Relaxed structures: β-Al0.25In0.5Ga1.25O3/β-Al0.5Ga1.5O3 on β-Al1.25In0.5Ga0.25O3(−201)

Each layer is strained to the substrate's lattice, and an alloy is one ordered cell. In a superlattice, the layers' middles were held while the interfaces relaxed.

A superlattice of the two layers (Al9Ga33In6O72), relaxed in r2SCAN:
120
Lattice="14.911 0 0 0 3.052 0 5.8534 0 28.2891" pbc="T T T"
Al 9.912 0 0.033
In 5.116 0 0.063
Ga 2.258 1.526 0.097
Al 12.564 1.526 0.069
O 13.223 0 0.998
O 10.863 1.526 1.001
O 3.217 0 1.155
O 5.895 1.526 1.247
O 8.493 0 1.299
O 0.773 1.526 1.322
Ga 14.846 0 1.918
Ga 7.595 1.526 1.875
Ga 10.997 1.526 2.853
Ga 3.423 0 3.021
O 10.208 0 3.512
O 12.682 1.526 3.54
O 2.594 1.526 3.591
O 7.487 1.526 3.741
O 15.217 0 3.765
O 5.055 0 3.873
In 13.308 0 4.817
Al 1.219 1.526 4.806
In 8.533 0 4.859
Ga 5.687 1.526 4.879
O 1.834 0 5.768
O 14.459 1.526 5.859
O 6.637 0 5.956
O 9.204 1.526 6.092
O 11.705 0 6.209
O 4.251 1.526 6.162
Ga 3.413 0 6.741
Ga 10.855 1.526 6.804
Ga 14.476 1.526 7.704
Ga 6.873 0 7.822
O 13.631 0 8.301
O 6.056 1.526 8.427
O 16.14 1.526 8.403
O 3.764 0 8.601
O 10.897 1.526 8.642
O 8.507 0 8.698
Al 4.66 1.526 9.648
In 12.008 0 9.695
In 16.782 0 9.666
Ga 9.13 1.526 9.729
O 5.278 0 10.59
O 10.101 0 10.775
O 2.963 1.526 10.752
O 15.127 0 10.996
O 7.713 1.526 10.997
O 12.657 1.526 10.955
Ga 6.855 0 11.527
Ga 14.33 1.526 11.649
Ga 10.404 0 12.617
Ga 2.838 1.526 12.621
O 16.858 0 13.201
O 9.587 1.526 13.225
O 4.534 1.526 13.256
O 7.143 0 13.387
O 12.062 0 13.458
O 14.515 1.526 13.49
Ga 8.093 1.526 14.436
In 5.262 0 14.482
Al 15.431 0 14.47
Ga 12.733 1.526 14.452
O 16.072 1.526 15.407
O 8.748 0 15.451
O 13.761 0 15.463
O 6.38 1.526 15.556
O 11.276 1.526 15.734
O 3.594 0 15.757
Ga 10.386 0 16.252
Ga 17.661 1.526 16.313
Ga 13.856 0 17.33
Ga 6.41 1.526 17.417
O 5.483 0 17.916
O 12.986 1.526 17.911
O 10.426 0 18.129
O 15.554 0 18.081
O 8.074 1.526 18.185
O 17.991 1.526 18.151
Al 4.044 0 19.123
Al 8.745 0 19.111
Ga 11.433 1.526 19.134
Ga 16.24 1.526 19.107
O 12.138 0 20.115
O 17.267 0 20.094
O 4.719 1.526 20.057
O 9.674 1.526 20.109
O 7.281 0 20.285
O 14.714 1.526 20.317
Ga 6.394 1.526 20.834
Ga 13.823 0 20.853
Ga 17.322 0 21.961
Ga 9.841 1.526 21.98
O 8.953 0 22.529
O 16.432 1.526 22.497
O 13.879 0 22.72
O 19.007 0 22.699
O 6.561 1.526 22.705
O 11.516 1.526 22.757
Al 7.49 0 23.714
Al 12.191 0 23.691
Ga 14.908 1.526 23.715
Ga 19.712 1.526 23.68
O 8.165 1.526 24.633
O 5.803 0 24.701
O 15.601 0 24.734
O 13.158 1.526 24.668
O 10.752 0 24.906
O 18.16 1.526 24.899
Ga 9.826 1.526 25.411
Ga 17.299 0 25.492
Ga 13.495 1.526 26.511
Ga 5.8 0 26.587
O 12.649 0 27.067
O 19.817 1.526 27.116
O 9.839 1.526 27.276
O 7.45 0 27.376
O 17.442 0 27.358
O 15.111 1.526 27.388
